Relaxed structures from a DFT study of Ge on C's site at the single Shockley stacking fault (4,2) on (0001) in SiC (P63mc)

They can include metastable forms and reference structures, such as a clean host or a free molecule. Learned potentials proposed many of the starting structures, and made any amorphous part.

A guest at one site (C143GeSi144), relaxed in r2SCAN:
288
Lattice="9.2357 -5.3322 0 0 10.6644 0 -1.5393 -0.8887 30.214" pbc="T T T"
Si 4.618 -2.667 0.004
Si 7.697 -2.667 0.004
Si 0 0 0.004
Si 3.079 0 0.003
Si 6.157 -0.001 0.004
Si 1.539 2.665 0.003
Si 4.618 2.665 0.004
Si 7.696 2.666 0.004
Si 0 5.332 0.004
Si 3.079 5.332 0.004
Si 6.157 5.332 0.004
Si 1.539 7.998 0.004
C 4.618 -2.667 1.894
C 7.697 -2.667 1.894
C 0 0 1.894
C 3.079 0 1.894
C 6.157 -0.001 1.894
C 1.539 2.666 1.894
C 4.618 2.665 1.894
C 7.696 2.666 1.894
C 0 5.332 1.894
C 3.079 5.332 1.894
C 6.157 5.332 1.894
C 1.539 7.998 1.894
Si 6.157 -3.555 2.517
Si 1.54 -0.889 2.517
Si 4.618 -0.889 2.517
Si 7.697 -0.889 2.517
Si 0 1.777 2.517
Si 3.079 1.777 2.517
Si 6.157 1.777 2.517
Si 1.539 4.443 2.517
Si 4.618 4.443 2.517
Si 7.697 4.443 2.517
Si 0 7.109 2.517
Si 3.079 7.109 2.517
C 6.157 -3.555 4.402
C 1.54 -0.889 4.402
C 4.618 -0.889 4.401
C 7.697 -0.889 4.401
C 0 1.777 4.402
C 3.079 1.777 4.402
C 6.157 1.777 4.401
C 1.539 4.443 4.401
C 4.618 4.443 4.401
C 7.696 4.443 4.402
C 0 7.109 4.402
C 3.079 7.109 4.401
Si 7.696 -4.444 5.027
Si 3.079 -1.778 5.026
Si 6.157 -1.777 5.026
Si 1.54 0.888 5.027
Si 4.618 0.888 5.026
Si 7.696 0.888 5.026
Si 0 3.555 5.026
Si 3.079 3.555 5.026
Si 6.157 3.554 5.026
Si 1.54 6.22 5.026
Si 4.618 6.22 5.026
Si 0 8.886 5.027
C 7.696 -4.444 6.912
C 3.08 -1.779 6.912
C 6.158 -1.777 6.911
C 1.54 0.888 6.912
C 4.618 0.887 6.911
C 7.696 0.888 6.911
C 0 3.556 6.912
C 3.078 3.555 6.911
C 6.156 3.553 6.912
C 1.541 6.22 6.911
C 4.618 6.219 6.911
C 0 8.886 6.912
Si 4.621 -2.668 7.539
Si 7.696 -2.666 7.54
Si 0 -0.001 7.54
Si 3.08 -0.001 7.54
Si 6.157 -0.001 7.543
Si 1.54 2.667 7.54
Si 4.615 2.664 7.539
Si 7.696 2.665 7.54
Si 0 5.335 7.539
Si 3.079 5.332 7.543
Si 6.156 5.331 7.54
Si 1.54 7.997 7.54
C 4.625 -2.671 9.428
C 7.697 -2.664 9.43
C 0 -0.001 9.431
C 3.08 -0.003 9.43
C 6.157 -0.001 9.436
C 1.539 2.668 9.43
C 4.611 2.662 9.428
C 7.694 2.665 9.43
C 0 5.339 9.428
C 3.079 5.332 9.436
C 6.156 5.33 9.43
C 1.542 7.997 9.43
Si 3.088 -1.783 10.045
Si 6.148 3.549 10.045
Si 0 3.565 10.045
Si 7.695 -4.443 10.05
Si 6.16 -1.779 10.059
Si 1.541 0.889 10.05
Si 4.616 0.887 10.059
Si 7.696 0.89 10.059
Si 3.077 3.553 10.059
Si 1.54 6.223 10.059
Si 4.62 6.219 10.059
Si 0 8.884 10.05
C 7.695 -4.443 11.935
C 3.097 -1.789 11.922
C 6.161 -1.779 11.949
C 1.541 0.889 11.935
C 4.615 0.885 11.949
C 7.695 0.892 11.949
C 6.139 3.543 11.922
C 0 3.575 11.922
C 3.075 3.553 11.949
C 1.541 6.224 11.949
C 4.621 6.217 11.949
C 0 8.884 11.935
Si 1.565 -0.904 12.531
Si 0 1.807 12.531
Si 7.671 4.428 12.531
Si 6.159 -3.556 12.576
Si 4.622 -0.893 12.574
Si 7.698 -0.884 12.574
Si 3.077 1.776 12.576
Si 6.152 1.776 12.574
Si 1.538 4.448 12.574
Si 4.614 4.439 12.574
Si 0 7.111 12.576
Si 3.084 7.108 12.574
C 1.581 -0.913 14.397
C 0 1.824 14.397
C 7.655 4.419 14.397
C 6.157 -3.556 14.471
C 4.621 -0.893 14.465
C 7.698 -0.885 14.465
C 3.079 1.777 14.471
C 6.153 1.775 14.465
C 1.538 4.447 14.465
C 4.615 4.44 14.465
C 0 7.109 14.471
C 3.083 7.108 14.465
Si 0 -0.001 14.809
Si 4.617 -2.666 15.102
Si 7.692 -2.661 15.094
Si 3.086 0 15.094
Si 6.157 -0.001 15.094
Si 1.544 2.671 15.094
Si 4.619 2.666 15.102
Si 7.694 2.659 15.094
Si 0 5.33 15.102
Si 3.079 5.332 15.094
Si 6.15 5.332 15.094
Si 1.542 7.991 15.094
C 4.611 -2.662 16.996
C 7.657 -2.601 16.994
Ge 0 -0.001 16.973
C 3.156 0.001 16.994
C 6.157 -0.001 16.984
C 7.66 2.598 16.994
C 1.579 2.731 16.994
C 4.626 2.67 16.996
C 0 5.323 16.996
C 3.079 5.332 16.984
C 6.08 5.333 16.994
C 1.576 7.93 16.994
Si 3.077 -1.777 17.637
Si 6.131 -1.744 17.626
Si 7.681 0.848 17.626
Si 4.66 0.894 17.626
Si 0 3.552 17.637
Si 3.105 3.588 17.626
Si 6.159 3.555 17.637
Si 1.556 6.181 17.626
Si 4.576 6.226 17.626
Si 7.475 -4.316 17.717
Si 1.761 1.016 17.717
Si 0 8.63 17.717
C 3.072 -1.774 19.536
C 6.149 -1.771 19.528
C 4.628 0.891 19.528
C 7.694 0.877 19.528
C 0 3.546 19.536
C 3.087 3.561 19.528
C 6.164 3.558 19.536
C 1.542 6.21 19.528
C 4.608 6.224 19.528
C 7.654 -4.42 19.586
C 1.582 0.913 19.586
C 0 8.837 19.586
Si 0 -0.001 20.132
Si 4.614 -2.664 20.156
Si 7.686 -2.65 20.18
Si 3.099 0.001 20.18
Si 6.157 -0.001 20.161
Si 7.688 2.648 20.18
Si 1.551 2.682 20.18
Si 4.622 2.668 20.156
Si 0 5.327 20.156
Si 3.079 5.332 20.161
Si 6.137 5.333 20.18
Si 1.548 7.98 20.18
C 4.619 -2.667 22.045
C 0 -0.001 22.032
C 6.157 -0.001 22.049
C 4.617 2.665 22.045
C 0 5.333 22.045
C 3.079 5.332 22.049
C 7.695 -2.657 22.059
C 3.088 -0.004 22.059
C 1.541 2.675 22.059
C 7.689 2.659 22.059
C 6.148 5.328 22.059
C 1.547 7.992 22.059
Si 6.156 -3.555 22.681
Si 1.54 -0.89 22.675
Si 4.623 -0.893 22.684
Si 7.697 -0.884 22.684
Si 0 1.778 22.675
Si 3.08 1.777 22.681
Si 6.152 1.775 22.684
Si 1.539 4.449 22.684
Si 4.614 4.439 22.684
Si 7.696 4.443 22.675
Si 0 7.108 22.681
Si 3.084 7.107 22.684
C 6.157 -3.555 24.571
C 1.539 -0.889 24.567
C 4.62 -0.891 24.574
C 7.697 -0.886 24.574
C 0 1.776 24.567
C 3.079 1.777 24.571
C 6.154 1.776 24.574
C 1.539 4.446 24.574
C 4.616 4.441 24.574
C 7.697 4.443 24.567
C 0 7.109 24.571
C 3.082 7.108 24.574
Si 4.62 -2.668 25.197
Si 7.697 -2.666 25.192
Si 0 -0.001 25.192
Si 3.079 -0.001 25.192
Si 6.157 -0.001 25.197
Si 1.539 2.666 25.192
Si 4.617 2.665 25.197
Si 7.696 2.666 25.192
Si 0 5.333 25.197
Si 3.079 5.332 25.197
Si 6.157 5.331 25.192
Si 1.54 7.998 25.192
C 4.619 -2.667 27.081
C 7.697 -2.667 27.078
C 0 -0.001 27.077
C 3.079 -0.001 27.078
C 6.157 -0.001 27.081
C 1.539 2.666 27.078
C 4.617 2.665 27.081
C 7.696 2.666 27.078
C 0 5.332 27.081
C 3.079 5.332 27.081
C 6.157 5.331 27.078
C 1.54 7.998 27.078
Si 7.697 -4.444 27.702
Si 3.079 -1.778 27.703
Si 6.158 -1.778 27.704
Si 1.539 0.888 27.702
Si 4.618 0.888 27.704
Si 7.696 0.889 27.704
Si 0 3.554 27.703
Si 3.078 3.554 27.704
Si 6.157 3.554 27.703
Si 1.54 6.221 27.704
Si 4.618 6.22 27.704
Si 0 8.887 27.702
C 7.697 -4.444 29.588
C 3.079 -1.778 29.588
C 6.158 -1.778 29.589
C 1.539 0.888 29.588
C 4.618 0.888 29.589
C 7.697 0.889 29.589
C 0 3.554 29.588
C 3.078 3.554 29.589
C 6.157 3.554 29.588
C 1.539 6.221 29.589
C 4.618 6.22 29.589
C 0 8.887 29.588

A guest at one site (C143GeSi144), relaxed in r2SCAN:
288
Lattice="9.2357 -5.3322 0 0 10.6644 0 -1.5393 -0.8887 30.214" pbc="T T T"
Si 4.618 -2.667 -0.002
Si 7.697 -2.667 -0.002
Si 0 -0.001 -0.001
Si 3.079 -0.001 -0.001
Si 6.157 -0.001 -0.001
Si 1.54 2.665 -0.001
Si 4.618 2.665 -0.001
Si 7.696 2.665 -0.002
Si 0 5.331 -0.002
Si 3.079 5.331 -0.001
Si 6.157 5.331 -0.002
Si 1.54 7.997 -0.002
C 4.617 -2.667 1.889
C 7.696 -2.667 1.888
C 0 -0.001 1.889
C 3.078 -0.001 1.889
C 6.157 0 1.889
C 1.539 2.665 1.89
C 4.617 2.666 1.889
C 7.696 2.666 1.889
C 0 5.331 1.889
C 3.078 5.331 1.889
C 6.157 5.331 1.889
C 1.539 7.998 1.888
Si 6.157 -3.555 2.51
Si 1.539 -0.889 2.512
Si 4.617 -0.889 2.512
Si 7.696 -0.889 2.511
Si -0.001 1.777 2.512
Si 3.078 1.777 2.512
Si 6.157 1.777 2.512
Si 1.539 4.443 2.512
Si 4.618 4.443 2.512
Si 7.696 4.443 2.511
Si 0 7.109 2.51
Si 3.078 7.109 2.511
C 6.156 -3.555 4.393
C 1.538 -0.889 4.397
C 4.617 -0.889 4.397
C 7.695 -0.889 4.397
C -0.002 1.778 4.397
C 3.078 1.777 4.398
C 6.157 1.778 4.397
C 1.538 4.444 4.397
C 4.617 4.444 4.397
C 7.696 4.444 4.397
C -0.001 7.11 4.393
C 3.078 7.109 4.397
Si 7.694 -4.443 5.02
Si 3.078 -1.779 5.022
Si 6.156 -1.779 5.02
Si 1.538 0.888 5.021
Si 4.617 0.888 5.021
Si 7.697 0.889 5.02
Si -0.002 3.555 5.022
Si 3.078 3.556 5.021
Si 6.157 3.555 5.022
Si 1.537 6.222 5.02
Si 4.618 6.222 5.02
Si -0.001 8.885 5.02
C 7.691 -4.442 6.905
C 3.077 -1.779 6.907
C 6.157 -1.781 6.905
C 1.536 0.888 6.906
C 4.619 0.888 6.906
C 7.699 0.89 6.905
C -0.003 3.556 6.907
C 3.077 3.558 6.906
C 6.157 3.556 6.907
C 1.535 6.224 6.905
C 4.619 6.224 6.905
C -0.003 8.884 6.905
Si 4.618 -2.664 7.54
Si 7.696 -2.667 7.54
Si -0.01 -0.004 7.528
Si 3.077 -0.002 7.532
Si 6.164 -0.004 7.528
Si 1.536 2.668 7.532
Si 4.619 2.668 7.532
Si 7.695 2.665 7.54
Si 0 5.333 7.54
Si 3.077 5.343 7.528
Si 6.154 5.333 7.54
Si 1.537 8 7.54
C 4.619 -2.662 9.435
C 7.698 -2.669 9.435
C -0.02 -0.01 9.41
C 3.077 -0.001 9.423
C 6.175 -0.01 9.41
C 1.536 2.668 9.423
C 4.619 2.668 9.423
C 7.693 2.663 9.435
C 0.003 5.333 9.435
C 6.152 5.333 9.435
C 3.077 5.354 9.41
C 1.536 8.003 9.435
Si 1.513 0.875 10.016
Si 4.642 0.875 10.016
Si 3.078 3.585 10.016
Si 7.692 -4.446 10.058
Si 3.078 -1.775 10.06
Si 6.161 -1.778 10.058
Si 7.699 0.886 10.058
Si 0.001 3.555 10.06
Si 6.154 3.555 10.06
Si 1.539 6.227 10.058
Si 4.616 6.227 10.059
Si -0.006 8.886 10.059
C 7.692 -4.446 11.95
C 6.161 -1.779 11.95
C 1.499 0.866 11.883
C 4.658 0.866 11.883
C 7.7 0.887 11.95
C 3.078 3.602 11.883
C 1.539 6.226 11.95
C 4.617 6.226 11.95
C -0.005 8.886 11.95
C 3.078 -1.777 11.953
C 0 3.555 11.953
C 6.157 3.555 11.953
Si 3.078 1.778 12.304
Si 6.157 -3.554 12.581
Si 1.537 -0.895 12.578
Si 4.62 -0.895 12.578
Si 7.695 -0.888 12.585
Si -0.007 1.78 12.578
Si 6.164 1.78 12.578
Si 1.534 4.449 12.578
Si 4.622 4.449 12.578
Si 7.697 4.445 12.585
Si 0 7.11 12.581
Si 3.078 7.109 12.585
C 6.157 -3.554 14.474
C 1.504 -0.957 14.478
C 4.654 -0.957 14.478
C 7.69 -0.884 14.478
C -0.077 1.78 14.478
Ge 3.079 1.777 14.471
C 6.235 1.78 14.478
C 7.704 4.448 14.478
C 1.499 4.509 14.478
C 4.659 4.509 14.478
C 0 7.11 14.474
C 3.079 7.102 14.478
Si 4.631 -2.706 15.108
Si 7.656 -2.657 15.108
Si 0.001 0 15.111
Si 6.157 0 15.111
Si 7.738 2.675 15.108
Si 3.079 5.332 15.111
Si -0.028 5.364 15.108
Si 6.186 5.364 15.108
Si 1.527 7.958 15.108
Si 3.079 -0.257 15.201
Si 1.317 2.795 15.201
Si 4.841 2.795 15.201
C 4.617 -2.678 17.005
C 7.688 -2.659 17.005
C 0.004 0.001 17.002
C 6.155 0.001 17.001
C 7.707 2.673 17.005
C -0.01 5.336 17.005
C 3.08 5.329 17.002
C 6.169 5.336 17.005
C 1.542 7.986 17.005
C 3.08 -0.049 17.067
C 1.498 2.69 17.067
C 4.661 2.69 17.067
Si 7.701 -4.436 17.638
Si 6.149 -1.779 17.638
Si 1.537 0.886 17.642
Si 4.623 0.886 17.642
Si 7.694 0.896 17.638
Si 3.08 3.559 17.642
Si 1.535 6.213 17.638
Si 4.624 6.213 17.638
Si 0.01 8.886 17.638
Si 3.08 -1.811 17.676
Si -0.027 3.571 17.676
Si 6.187 3.571 17.676
C 7.701 -4.439 19.533
C 6.153 -1.778 19.533
C 1.541 0.888 19.535
C 4.619 0.888 19.535
C 7.695 0.893 19.533
C 3.08 3.554 19.535
C 1.538 6.215 19.533
C 4.622 6.215 19.533
C 0.007 8.887 19.533
C 3.08 -1.796 19.557
C -0.014 3.563 19.556
C 6.174 3.563 19.557
Si 4.621 -2.674 20.166
Si 7.691 -2.665 20.166
Si 0.003 0 20.158
Si 3.08 -0.005 20.157
Si 6.157 0 20.157
Si 1.537 2.667 20.157
Si 4.623 2.667 20.157
Si 7.705 2.668 20.166
Si -0.004 5.336 20.166
Si 3.08 5.329 20.158
Si 6.164 5.337 20.166
Si 1.539 7.99 20.166
C 4.622 -2.67 22.049
C 7.695 -2.668 22.049
C 0.002 -0.001 22.043
C 3.08 -0.002 22.043
C 6.159 -0.001 22.043
C 1.54 2.665 22.043
C 4.62 2.665 22.043
C 7.701 2.664 22.049
C 0 5.334 22.049
C 3.08 5.331 22.043
C 6.16 5.334 22.049
C 1.539 7.995 22.049
Si 6.159 -3.556 22.682
Si 1.541 -0.89 22.674
Si 4.619 -0.89 22.674
Si 7.697 -0.889 22.676
Si 0.001 1.776 22.674
Si 3.08 1.776 22.672
Si 6.159 1.776 22.674
Si 1.54 4.443 22.674
Si 4.62 4.443 22.674
Si 7.699 4.443 22.676
Si 0.002 7.108 22.682
Si 3.08 7.108 22.676
C 6.158 -3.556 24.57
C 1.541 -0.89 24.565
C 4.619 -0.89 24.565
C 7.697 -0.89 24.567
C 0.001 1.776 24.565
C 3.08 1.776 24.564
C 6.158 1.776 24.565
C 1.541 4.442 24.565
C 4.619 4.442 24.565
C 7.698 4.442 24.567
C 0.001 7.108 24.57
C 3.08 7.108 24.567
Si 4.619 -2.667 25.19
Si 7.698 -2.667 25.19
Si 0.001 -0.001 25.189
Si 3.08 -0.001 25.188
Si 6.158 -0.001 25.189
Si 1.541 2.665 25.188
Si 4.619 2.665 25.188
Si 7.697 2.665 25.19
Si 0.001 5.33 25.19
Si 3.08 5.331 25.189
Si 6.158 5.331 25.19
Si 1.541 7.997 25.19
C 4.618 -2.667 27.075
C 7.698 -2.667 27.075
C 0.001 -0.001 27.074
C 3.079 -0.001 27.073
C 6.158 -0.001 27.074
C 1.54 2.665 27.073
C 4.619 2.665 27.073
C 7.697 2.665 27.075
C 0.001 5.33 27.075
C 3.079 5.331 27.074
C 6.158 5.331 27.075
C 1.54 7.997 27.075
Si 7.697 -4.445 27.698
Si 3.079 -1.778 27.699
Si 6.158 -1.779 27.698
Si 1.54 0.887 27.698
Si 4.618 0.887 27.698
Si 7.697 0.887 27.698
Si 0.001 3.553 27.699
Si 3.079 3.553 27.698
Si 6.158 3.553 27.699
Si 1.54 6.22 27.698
Si 4.618 6.22 27.698
Si 0.001 8.886 27.698
C 7.697 -4.445 29.583
C 3.079 -1.778 29.583
C 6.157 -1.778 29.583
C 1.54 0.888 29.583
C 4.618 0.888 29.583
C 7.697 0.887 29.583
C 0.001 3.553 29.583
C 3.079 3.554 29.583
C 6.157 3.554 29.583
C 1.54 6.22 29.583
C 4.618 6.22 29.583
C 0 8.886 29.583

A guest at one site (C143GeSi144), relaxed in r2SCAN:
288
Lattice="9.2357 -5.3322 0 0 10.6644 0 -1.5393 -0.8887 30.214" pbc="T T T"
Si 4.618 -2.666 0.01
Si 7.698 -2.667 0.01
Si 0.001 -0.001 0.009
Si 3.079 0 0.008
Si 6.158 -0.001 0.009
Si 1.54 2.665 0.008
Si 4.618 2.665 0.008
Si 7.697 2.665 0.01
Si 0.001 5.331 0.01
Si 3.079 5.332 0.009
Si 6.158 5.331 0.01
Si 1.54 7.998 0.01
C 4.619 -2.667 1.9
C 7.698 -2.667 1.9
C 0.001 -0.001 1.899
C 3.079 -0.001 1.899
C 6.158 -0.001 1.899
C 1.54 2.665 1.899
C 4.619 2.665 1.899
C 7.697 2.665 1.9
C 0.001 5.331 1.9
C 3.079 5.332 1.899
C 6.158 5.331 1.9
C 1.54 7.998 1.9
Si 6.158 -3.556 2.523
Si 1.54 -0.889 2.522
Si 4.619 -0.889 2.522
Si 7.697 -0.889 2.523
Si 0.001 1.777 2.522
Si 3.079 1.777 2.522
Si 6.158 1.777 2.522
Si 1.54 4.443 2.522
Si 4.619 4.443 2.522
Si 7.697 4.443 2.523
Si 0.001 7.109 2.523
Si 3.079 7.109 2.523
C 6.158 -3.556 4.407
C 1.54 -0.889 4.407
C 4.619 -0.889 4.407
C 7.697 -0.889 4.408
C 0.001 1.777 4.407
C 3.08 1.777 4.407
C 6.158 1.777 4.407
C 1.54 4.443 4.407
C 4.619 4.443 4.407
C 7.697 4.443 4.407
C 0.001 7.109 4.407
C 3.079 7.109 4.408
Si 7.697 -4.444 5.032
Si 3.08 -1.778 5.032
Si 6.158 -1.778 5.032
Si 1.54 0.888 5.032
Si 4.619 0.888 5.032
Si 7.697 0.888 5.032
Si 0.001 3.554 5.032
Si 3.079 3.554 5.032
Si 6.158 3.554 5.032
Si 1.54 6.22 5.032
Si 4.619 6.22 5.032
Si 0.001 8.886 5.032
C 7.697 -4.445 6.916
C 3.08 -1.778 6.916
C 6.158 -1.778 6.917
C 1.54 0.888 6.917
C 4.619 0.887 6.916
C 7.697 0.888 6.917
C 0.001 3.554 6.916
C 3.079 3.554 6.916
C 6.158 3.554 6.917
C 1.54 6.22 6.917
C 4.619 6.22 6.917
C 0 8.886 6.916
Si 4.619 -2.668 7.546
Si 7.698 -2.667 7.545
Si 0.001 -0.001 7.546
Si 3.08 -0.001 7.546
Si 6.159 -0.001 7.546
Si 1.54 2.665 7.546
Si 4.618 2.665 7.545
Si 7.697 2.665 7.546
Si 0.001 5.332 7.546
Si 3.08 5.332 7.546
Si 6.157 5.331 7.546
Si 1.54 7.998 7.545
C 4.62 -2.668 9.437
C 7.699 -2.668 9.434
C 0 -0.001 9.436
C 3.08 -0.001 9.436
C 6.159 -0.002 9.437
C 1.54 2.666 9.436
C 4.617 2.664 9.434
C 7.696 2.664 9.437
C 0.001 5.333 9.437
C 3.079 5.333 9.437
C 6.157 5.33 9.437
C 1.54 7.999 9.434
Si 7.696 -4.445 10.058
Si 3.08 -1.779 10.058
Si 6.161 -1.781 10.058
Si 1.54 0.888 10.058
Si 4.619 0.887 10.058
Si 7.697 0.888 10.063
Si 0.001 3.555 10.058
Si 3.079 3.555 10.058
Si 6.154 3.552 10.058
Si 1.54 6.224 10.058
Si 4.619 6.22 10.063
Si 0 8.885 10.058
C 7.696 -4.447 11.942
C 3.082 -1.779 11.942
C 6.165 -1.783 11.941
C 1.54 0.888 11.942
C 4.62 0.886 11.942
C 6.151 3.55 11.941
C 0.002 3.556 11.942
C 3.078 3.556 11.942
C 1.54 6.228 11.941
C -0.002 8.886 11.942
C 7.697 0.888 11.951
C 4.618 6.22 11.951
Si 6.16 -3.558 12.575
Si 1.54 -0.892 12.564
Si 4.627 -0.895 12.56
Si 7.7 -0.891 12.575
Si -0.001 1.777 12.564
Si 3.081 1.777 12.564
Si 6.155 1.775 12.575
Si 4.616 4.441 12.575
Si 7.688 4.437 12.56
Si 1.54 4.453 12.56
Si 0 7.111 12.575
Si 3.079 7.111 12.575
C 1.54 -0.891 14.448
C 4.637 -0.901 14.437
C -0.001 1.777 14.448
C 3.08 1.777 14.448
C 7.678 4.432 14.437
C 1.54 4.464 14.438
C 6.162 -3.56 14.465
C 7.702 -0.892 14.465
C 6.153 1.773 14.465
C 4.613 4.44 14.465
C -0.001 7.114 14.465
C 3.08 7.114 14.465
Si -0.024 -0.015 15.044
Si 3.103 -0.015 15.044
Si 1.54 2.693 15.044
Si 4.625 -2.669 15.088
Si 7.701 -2.67 15.093
Si 6.162 -0.006 15.088
Si 4.614 2.662 15.093
Si 7.69 2.663 15.088
Si 0.002 5.337 15.088
Si 3.077 5.337 15.088
Si 6.153 5.326 15.088
Si 1.54 8.002 15.093
C -0.038 -0.024 16.908
C 3.118 -0.024 16.908
C 1.54 2.71 16.908
C 4.627 -2.669 16.979
C 7.704 -2.671 16.99
C 6.163 -0.007 16.979
C 4.611 2.661 16.99
C 7.688 2.663 16.979
C 0.003 5.339 16.979
C 3.076 5.339 16.979
C 6.152 5.325 16.979
C 1.54 8.006 16.99
Si 1.54 0.888 17.336
Si 7.691 -4.455 17.612
Si 3.091 -1.779 17.612
Si 6.164 -1.782 17.619
Si 4.624 0.878 17.612
Si 7.697 0.888 17.614
Si 0.006 3.564 17.612
Si 3.073 3.564 17.612
Si 6.151 3.55 17.619
Si 1.54 6.227 17.619
Si 4.618 6.22 17.615
Si -0.011 8.886 17.611
C 7.62 -4.454 19.517
C 3.125 -1.84 19.517
C 6.169 -1.785 19.517
Ge 1.54 0.888 19.515
C 4.694 0.878 19.517
C 7.697 0.888 19.513
C 6.146 3.547 19.518
C -0.029 3.625 19.517
C 3.109 3.625 19.517
C 1.54 6.233 19.518
C 4.618 6.22 19.513
C -0.046 8.825 19.517
Si 4.65 -2.698 20.146
Si 7.703 -2.671 20.145
Si 6.2 -0.013 20.146
Si 7.665 2.634 20.146
Si 4.612 2.662 20.145
Si 6.115 5.319 20.146
Si -0.01 5.374 20.146
Si 3.09 5.374 20.146
Si 1.54 8.005 20.145
Si -0.223 -0.13 20.244
Si 3.302 -0.13 20.244
Si 1.54 2.923 20.244
C 4.63 -2.672 22.043
C 7.701 -2.669 22.037
C 6.167 -0.009 22.043
C 4.614 2.663 22.037
C 7.685 2.661 22.043
C 0.002 5.344 22.043
C 3.077 5.344 22.043
C 6.148 5.323 22.043
C 1.54 8.002 22.037
C -0.042 -0.025 22.107
C 3.121 -0.025 22.107
C 1.54 2.714 22.107
Si 6.162 -3.564 22.675
Si 1.54 -0.894 22.681
Si 4.648 -0.907 22.715
Si 7.706 -0.889 22.675
Si -0.004 1.779 22.681
Si 3.083 1.779 22.681
Si 6.153 1.768 22.675
Si 4.609 4.443 22.675
Si 7.667 4.426 22.715
Si 1.54 4.477 22.715
Si -0.005 7.117 22.675
Si 3.084 7.117 22.675
C 6.161 -3.56 24.571
C 1.54 -0.889 24.573
C 4.634 -0.899 24.595
C 7.703 -0.89 24.571
C 0.001 1.777 24.573
C 3.079 1.777 24.573
C 6.154 1.772 24.571
C 4.612 4.442 24.571
C 7.681 4.434 24.595
C 1.54 4.461 24.595
C -0.002 7.114 24.571
C 3.082 7.114 24.571
Si 4.624 -2.672 25.204
Si 7.699 -2.668 25.196
Si -0.003 -0.003 25.196
Si 3.083 -0.003 25.196
Si 6.165 -0.003 25.204
Si 1.54 2.67 25.196
Si 4.617 2.664 25.196
Si 7.691 2.66 25.204
Si -0.001 5.339 25.204
Si 3.081 5.339 25.204
Si 6.15 5.329 25.204
Si 1.54 8 25.196
C 4.62 -2.67 27.088
C 7.697 -2.667 27.082
C 0 -0.001 27.082
C 3.08 -0.001 27.082
C 6.161 0 27.088
C 1.54 2.666 27.082
C 4.618 2.665 27.082
C 7.696 2.662 27.088
C -0.002 5.334 27.088
C 3.081 5.334 27.088
C 6.154 5.332 27.088
C 1.54 7.998 27.082
Si 7.696 -4.444 27.708
Si 3.08 -1.779 27.708
Si 6.159 -1.779 27.71
Si 1.54 0.888 27.706
Si 4.619 0.888 27.708
Si 7.697 0.888 27.716
Si 0 3.555 27.708
Si 3.079 3.555 27.708
Si 6.157 3.554 27.71
Si 1.54 6.221 27.71
Si 4.618 6.22 27.716
Si 0 8.886 27.708
C 7.697 -4.444 29.593
C 3.079 -1.778 29.593
C 6.158 -1.778 29.594
C 1.54 0.888 29.592
C 4.619 0.888 29.593
C 7.697 0.888 29.598
C 0.001 3.554 29.593
C 3.079 3.554 29.593
C 6.157 3.554 29.594
C 1.54 6.221 29.594
C 4.619 6.22 29.598
C 0.001 8.886 29.593
